Relaxed structures from a DFT study of HNMe2 adsorbed on α-cristobalite SiO2(101) with 4.9 Si-CH3 per nm²

They can include metastable forms and reference structures, such as a clean host or a free molecule. Learned potentials proposed many of the starting structures, and made any amorphous part.

A slab (C10H39NO56Si32), relaxed in r2SCAN+rVV10 with the first 40 atoms held:
138
Lattice="12.8567 0 0 -2.0524 12.6918 0 0 0 30" pbc="T T F"
H 7.08 2.814 5
H 3.353 5.987 5
H -0.375 9.16 5
H 8.755 12.333 5
H 1.73 0.184 5.474
H 10.859 3.357 5.474
H 7.132 6.53 5.474
H 3.405 9.703 5.474
O 5.86 1.102 6.332
O 2.133 4.275 6.332
O 11.262 7.448 6.332
O 7.535 10.621 6.332
Si 6.589 2.542 6.355
Si 2.862 5.715 6.355
Si -0.866 8.888 6.355
Si 8.264 12.061 6.355
Si 2.254 0.294 6.843
O 9.267 0.518 6.773
Si 11.383 3.467 6.843
O 5.539 3.691 6.773
Si 7.656 6.64 6.843
O 1.812 6.864 6.773
Si 3.929 9.813 6.843
O 10.941 10.037 6.773
O 0 2.816 6.898
O 9.129 5.989 6.898
O 5.402 9.162 6.898
O 1.675 12.335 6.898
Si 5.232 0.017 7.345
O 2.383 1.84 7.29
Si 1.505 3.19 7.345
O 11.512 5.013 7.29
Si 10.634 6.363 7.345
O 7.785 8.186 7.29
Si 6.907 9.536 7.345
O 4.058 11.358 7.29
O 7.806 2.577 7.414
O 4.078 5.75 7.414
O 0.351 8.923 7.414
O 9.48 12.096 7.414
Si 9.103 1.72 7.841
Si 5.375 4.893 7.842
Si 1.649 8.065 7.843
Si 10.777 11.239 7.841
O 10.408 2.672 7.865
O 6.682 5.844 7.865
O 2.952 9.02 7.865
O -0.774 12.191 7.865
O 5.282 0.624 8.842
O 1.546 3.804 8.843
O 10.672 6.973 8.844
O 6.95 10.172 8.833
O 8.89 1.125 9.323
O 5.157 4.304 9.327
O 1.452 7.462 9.324
O 10.561 10.643 9.322
Si 4.733 0.37 10.335
Si 1.004 3.545 10.34
Si 10.134 6.716 10.343
O 5.653 8.458 10.305
Si 6.403 9.888 10.323
O 0.248 2.12 10.373
O 9.377 5.292 10.387
O 1.902 11.651 10.381
O 3.716 1.562 10.72
O 10.994 0.601 10.837
Si 9.53 1.28 10.796
O 7.26 3.774 10.837
Si 5.804 4.469 10.796
O -0.022 4.718 10.758
Si 2.089 7.629 10.799
O 9.105 7.887 10.754
O -0.194 10.111 10.835
Si -1.655 10.797 10.795
O 5.367 11.047 10.764
O 3.552 6.953 10.872
O 9.677 2.831 11.233
O 5.963 6.017 11.229
O 2.234 9.186 11.211
O -1.495 12.35 11.224
Si 5.055 7.365 11.349
O 5.937 0.398 11.418
Si 12.486 0.988 11.355
O 2.214 3.575 11.42
Si 8.749 4.161 11.366
O 11.349 6.755 11.413
O 7.608 9.913 11.405
Si 1.295 10.505 11.355
O 8.555 0.527 11.838
Si 3.537 2.727 11.835
O 4.825 3.72 11.849
O 1.109 6.885 11.844
Si 8.929 9.075 11.85
O 10.222 10.057 11.842
Si -0.19 5.91 11.851
Si 5.206 12.244 11.853
C 12.417 1.553 13.11
C 8.658 4.713 13.125
C 5.065 8.016 13.073
C 1.22 11.037 13.121
H 11.613 2.281 13.229
H 5.866 8.74 13.224
H 7.789 5.358 13.271
H 4.119 8.52 13.285
H 0.36 11.69 13.277
H 0.488 2.022 13.439
H 9.542 5.267 13.444
H 2.113 11.574 13.44
C 3.378 2.012 13.526
H 2.619 1.231 13.555
C -0.368 5.262 13.565
H 3.087 5.72 13.624
H 7.938 7.704 13.65
C 8.75 8.426 13.563
C 5.03 11.625 13.578
H 11.651 4.572 13.66
H 4.249 10.872 13.674
H 12.207 0.709 13.771
H 4.329 1.562 13.823
H 8.545 3.847 13.783
H 5.193 7.199 13.788
H 1.097 10.164 13.766
H 0.54 4.729 13.855
H 9.677 7.934 13.867
H 5.969 11.177 13.91
H 4.952 4.415 13.962
H 3.115 2.768 14.267
H -0.516 6.081 14.273
H 8.558 9.24 14.265
H 4.797 12.451 14.254
N 4.763 5.077 14.704
C 3.373 5.489 14.653
H 2.672 4.729 15.042
H 3.231 6.393 15.253
H 6.175 4.189 15.962
C 5.138 4.527 15.992
H 4.505 3.682 16.314
H 5.06 5.303 16.758

A slab (C10H39NO56Si32), relaxed in r2SCAN+rVV10 with the first 40 atoms held:
138
Lattice="12.8567 0 0 -2.0524 12.6918 0 0 0 30" pbc="T T F"
H 7.08 2.814 5
H 3.353 5.987 5
H -0.375 9.16 5
H 8.755 12.333 5
H 1.73 0.184 5.474
H 10.859 3.357 5.474
H 7.132 6.53 5.474
H 3.405 9.703 5.474
O 5.86 1.102 6.332
O 2.133 4.275 6.332
O 11.262 7.448 6.332
O 7.535 10.621 6.332
Si 6.589 2.542 6.355
Si 2.862 5.715 6.355
Si -0.866 8.888 6.355
Si 8.264 12.061 6.355
Si 2.254 0.294 6.843
O 9.267 0.518 6.773
Si 11.383 3.467 6.843
O 5.539 3.691 6.773
Si 7.656 6.64 6.843
O 1.812 6.864 6.773
Si 3.929 9.813 6.843
O 10.941 10.037 6.773
O 0 2.816 6.898
O 9.129 5.989 6.898
O 5.402 9.162 6.898
O 1.675 12.335 6.898
Si 5.232 0.017 7.345
O 2.383 1.84 7.29
Si 1.505 3.19 7.345
O 11.512 5.013 7.29
Si 10.634 6.363 7.345
O 7.785 8.186 7.29
Si 6.907 9.536 7.345
O 4.058 11.358 7.29
O 7.806 2.577 7.414
O 4.078 5.75 7.414
O 0.351 8.923 7.414
O 9.48 12.096 7.414
Si 9.104 1.719 7.843
Si 5.375 4.893 7.841
Si 1.648 8.066 7.841
Si 10.777 11.239 7.843
O 10.408 2.674 7.865
O 6.681 5.845 7.865
O 2.953 9.018 7.865
O -0.773 12.19 7.865
O 5.271 0.627 8.844
O 1.55 3.828 8.833
O 10.678 6.971 8.842
O 6.946 10.154 8.839
O 8.91 1.118 9.326
O 5.161 4.295 9.32
O 1.433 7.47 9.322
O 10.561 10.653 9.33
Si 4.732 0.364 10.342
O 0.244 2.112 10.292
Si 0.999 3.542 10.321
Si 10.134 6.726 10.34
Si 6.406 9.896 10.336
O 9.358 5.311 10.39
O 5.65 8.471 10.375
O 1.921 11.632 10.376
O 9.124 7.919 10.734
O 5.379 11.072 10.743
Si 9.534 1.287 10.805
O 3.701 1.535 10.756
O 7.262 3.767 10.837
Si 5.801 4.453 10.793
O -0.038 4.695 10.768
O 3.543 6.945 10.826
Si 2.078 7.621 10.792
O -0.198 10.12 10.845
Si -1.657 10.809 10.804
O 10.998 0.606 10.891
O 9.687 2.843 11.219
O 5.962 6.006 11.219
O 2.221 9.172 11.232
O -1.495 12.363 11.235
Si 12.509 1.018 11.334
O 5.941 0.402 11.418
O 2.201 3.556 11.407
Si 8.749 4.165 11.361
O 11.347 6.749 11.413
Si 5.032 7.335 11.353
O 7.618 9.937 11.406
Si 1.297 10.504 11.36
O 8.553 0.543 11.849
Si 3.53 2.727 11.847
O 4.819 3.713 11.837
O 1.109 6.863 11.835
Si -0.195 5.898 11.852
Si 8.929 9.084 11.851
O 10.219 10.077 11.861
Si 5.208 12.247 11.853
C 12.527 1.69 13.055
C 8.673 4.695 13.127
C 4.952 7.887 13.112
C 1.219 11.07 13.115
H 0.494 2.388 13.208
H 4.1 8.556 13.248
H 0.405 11.788 13.232
H 11.597 2.228 13.251
H 7.804 5.337 13.286
H 9.558 5.249 13.443
H 5.848 8.418 13.433
H 2.14 11.551 13.448
H 7.977 7.58 13.534
C 8.712 8.385 13.538
H 8.822 12.022 13.461
C 3.36 2.088 13.565
C -0.374 5.284 13.579
H 4.264 10.804 13.606
C 5.035 11.573 13.555
H 2.542 1.375 13.666
H 11.689 4.545 13.68
H 12.618 0.896 13.796
H 8.566 3.822 13.776
H 4.808 7.026 13.77
H 1.018 10.224 13.776
H 4.284 1.586 13.863
H 0.559 4.824 13.91
H 9.655 7.976 13.909
H 5.984 11.132 13.872
H 8.374 9.165 14.222
H 3.185 2.909 14.264
H -0.592 6.116 14.253
H 4.776 12.361 14.266
N 8.608 11.773 14.42
H 9.225 0.597 14.463
H 10.349 10.615 14.492
C 10.015 0.192 15.095
C 9.808 11.331 15.109
H 10.709 1.01 15.352
H 10.495 12.155 15.37
H 9.53 10.839 16.046
H 7.511 12.532 16.027

A slab (C10H39NO56Si32), relaxed in r2SCAN+rVV10 with the first 40 atoms held:
138
Lattice="12.8567 0 0 -2.0524 12.6918 0 0 0 30" pbc="T T F"
H 7.08 2.814 5
H 3.353 5.987 5
H -0.375 9.16 5
H 8.755 12.333 5
H 1.73 0.184 5.474
H 10.859 3.357 5.474
H 7.132 6.53 5.474
H 3.405 9.703 5.474
O 5.86 1.102 6.332
O 2.133 4.275 6.332
O 11.262 7.448 6.332
O 7.535 10.621 6.332
Si 6.589 2.542 6.355
Si 2.862 5.715 6.355
Si -0.866 8.888 6.355
Si 8.264 12.061 6.355
Si 2.254 0.294 6.843
O 9.267 0.518 6.773
Si 11.383 3.467 6.843
O 5.539 3.691 6.773
Si 7.656 6.64 6.843
O 1.812 6.864 6.773
Si 3.929 9.813 6.843
O 10.941 10.037 6.773
O 0 2.816 6.898
O 9.129 5.989 6.898
O 5.402 9.162 6.898
O 1.675 12.335 6.898
Si 5.232 0.017 7.345
O 2.383 1.84 7.29
Si 1.505 3.19 7.345
O 11.512 5.013 7.29
Si 10.634 6.363 7.345
O 7.785 8.186 7.29
Si 6.907 9.536 7.345
O 4.058 11.358 7.29
O 7.806 2.577 7.414
O 4.078 5.75 7.414
O 0.351 8.923 7.414
O 9.48 12.096 7.414
Si 9.103 1.72 7.841
Si 5.375 4.893 7.842
Si 1.649 8.065 7.843
Si 10.777 11.239 7.841
O 10.408 2.672 7.865
O 6.682 5.844 7.865
O 2.952 9.02 7.865
O -0.774 12.191 7.865
O 5.282 0.623 8.842
O 1.546 3.804 8.843
O 10.671 6.972 8.844
O 6.95 10.173 8.833
O 8.89 1.126 9.323
O 5.157 4.304 9.326
O 1.452 7.462 9.324
O 10.561 10.643 9.322
Si 4.732 0.369 10.335
Si 1.003 3.544 10.34
Si 10.134 6.715 10.343
O 5.654 8.457 10.304
Si 6.403 9.887 10.323
O 0.246 2.12 10.371
O 9.376 5.291 10.388
O 1.902 11.649 10.38
O 3.713 1.56 10.719
O 10.993 0.601 10.839
Si 9.529 1.28 10.797
O 7.259 3.773 10.837
Si 5.803 4.468 10.796
O -0.022 4.717 10.758
Si 2.088 7.628 10.799
O 9.105 7.887 10.754
O -0.195 10.11 10.835
Si -1.656 10.797 10.795
O 5.366 11.045 10.765
O 3.552 6.952 10.872
O 9.676 2.831 11.235
O 5.961 6.016 11.231
O 2.233 9.185 11.213
O -1.496 12.35 11.224
Si 5.054 7.365 11.349
O 5.936 0.397 11.417
Si 12.485 0.988 11.355
O 2.212 3.572 11.421
Si 8.748 4.161 11.366
O 11.349 6.755 11.413
O 7.608 9.913 11.405
Si 1.294 10.504 11.355
O 8.553 0.527 11.837
Si 3.535 2.724 11.834
O 4.824 3.717 11.848
O 1.109 6.883 11.844
Si 8.929 9.075 11.85
O 10.222 10.057 11.842
Si -0.19 5.909 11.851
Si 5.205 12.243 11.853
C 12.418 1.554 13.11
C 8.656 4.714 13.125
C 5.063 8.018 13.072
C 1.22 11.036 13.121
H 11.613 2.282 13.229
H 5.864 8.743 13.223
H 7.788 5.363 13.268
H 4.117 8.522 13.283
H 0.36 11.69 13.277
H 0.489 2.025 13.438
H 9.541 5.265 13.445
H 2.113 11.574 13.441
C 3.379 2.008 13.524
H 2.619 1.227 13.553
C -0.369 5.261 13.564
H 3.102 5.678 13.557
C 8.75 8.427 13.563
C 5.029 11.625 13.579
H 11.648 4.572 13.658
H 7.936 7.707 13.651
H 4.248 10.872 13.675
H 12.208 0.711 13.771
H 4.33 1.555 13.818
H 8.537 3.849 13.783
H 5.191 7.202 13.787
H 1.097 10.164 13.766
H 0.538 4.726 13.854
H 9.675 7.933 13.867
H 5.969 11.179 13.911
H 4.961 4.389 13.977
H 3.119 2.761 14.269
H -0.516 6.078 14.273
H 8.56 9.242 14.265
H 4.796 12.452 14.254
C 3.366 5.479 14.598
N 4.756 5.074 14.693
H 2.66 4.728 14.994
H 3.206 6.399 15.168
H 6.14 4.224 16.007
C 5.104 4.566 16.005
H 4.46 3.734 16.341
H 5.015 5.367 16.743

A slab (C8H32O56Si32), relaxed in r2SCAN+rVV10 with the first 40 atoms held:
128
Lattice="12.8567 0 0 -2.0524 12.6918 0 0 0 26" pbc="T T F"
H 7.08 2.814 5
H 3.353 5.987 5
H -0.375 9.16 5
H 8.755 12.333 5
H 1.73 0.184 5.474
H 10.859 3.357 5.474
H 7.132 6.53 5.474
H 3.405 9.703 5.474
O 5.86 1.102 6.332
O 2.133 4.275 6.332
O 11.262 7.448 6.332
O 7.535 10.621 6.332
Si 6.589 2.542 6.355
Si 2.862 5.715 6.355
Si -0.866 8.888 6.355
Si 8.264 12.061 6.355
Si 2.254 0.294 6.843
O 9.267 0.518 6.773
Si 11.383 3.467 6.843
O 5.539 3.691 6.773
Si 7.656 6.64 6.843
O 1.812 6.864 6.773
Si 3.929 9.813 6.843
O 10.941 10.037 6.773
O 0 2.816 6.898
O 9.129 5.989 6.898
O 5.402 9.162 6.898
O 1.675 12.335 6.898
Si 5.232 0.017 7.345
O 2.383 1.84 7.29
Si 1.505 3.19 7.345
O 11.512 5.013 7.29
Si 10.634 6.363 7.345
O 7.785 8.186 7.29
Si 6.907 9.536 7.345
O 4.058 11.358 7.29
O 7.806 2.577 7.414
O 4.078 5.75 7.414
O 0.351 8.923 7.414
O 9.48 12.096 7.414
Si 9.103 1.72 7.841
Si 5.375 4.893 7.841
Si 1.648 8.066 7.841
Si 10.778 11.239 7.841
O 10.408 2.672 7.865
O 6.68 5.846 7.865
O 2.954 9.018 7.865
O -0.774 12.191 7.865
O 5.276 0.632 8.842
O 1.549 3.805 8.842
O 10.678 6.979 8.842
O 6.951 10.151 8.842
O 8.892 1.121 9.321
O 5.164 4.294 9.322
O 1.437 7.467 9.321
O 10.566 10.64 9.321
Si 4.743 0.364 10.341
Si 1.016 3.538 10.341
Si 10.145 6.71 10.341
Si 6.418 9.883 10.341
O 0.259 2.113 10.369
O 9.39 5.285 10.366
O 5.662 8.459 10.369
O 1.936 11.631 10.366
O 11.005 0.59 10.822
Si 9.543 1.274 10.79
O 3.712 1.531 10.764
O 7.278 3.764 10.822
Si 5.816 4.447 10.79
O -0.015 4.705 10.763
O 3.55 6.936 10.822
Si 2.088 7.62 10.79
O 9.114 7.877 10.765
O -0.176 10.11 10.822
Si -1.639 10.793 10.79
O 5.387 11.051 10.764
O 9.699 2.826 11.221
O 5.97 5.999 11.221
O 2.244 9.172 11.221
O -1.483 12.346 11.22
Si 12.494 0.98 11.348
Si 8.767 4.154 11.347
Si 5.039 7.326 11.348
Si 1.313 10.499 11.347
O 5.955 0.395 11.415
O 2.228 3.569 11.414
O 11.357 6.742 11.415
O 7.63 9.915 11.414
O 8.572 0.529 11.841
O 4.845 3.7 11.841
O 1.117 6.875 11.841
O 10.247 10.047 11.841
Si 3.548 2.726 11.853
Si -0.179 5.899 11.853
Si 8.95 9.072 11.854
Si 5.223 12.245 11.853
C 12.412 1.543 13.104
C 8.686 4.72 13.101
C 4.956 7.889 13.103
C 1.232 11.066 13.101
H 11.565 2.22 13.233
H 7.873 5.439 13.216
H 4.119 8.578 13.228
H 0.419 11.785 13.216
H 0.455 2.072 13.42
H 9.607 5.201 13.433
H 5.862 8.404 13.425
H 2.153 11.547 13.432
C 3.378 2.088 13.572
C -0.346 5.257 13.571
C 8.782 8.435 13.573
C 5.057 11.604 13.572
H 2.565 1.369 13.671
H 11.721 4.511 13.66
H 7.972 7.713 13.671
H 4.265 10.862 13.664
H 12.264 0.69 13.769
H 8.483 3.874 13.762
H 4.792 7.038 13.767
H 1.029 10.221 13.762
H 4.304 1.591 13.872
H 0.592 4.791 13.879
H 9.71 7.942 13.873
H 5.994 11.133 13.877
H 3.197 2.908 14.271
H -0.562 6.069 14.268
H 8.597 9.254 14.271
H 4.849 12.418 14.269
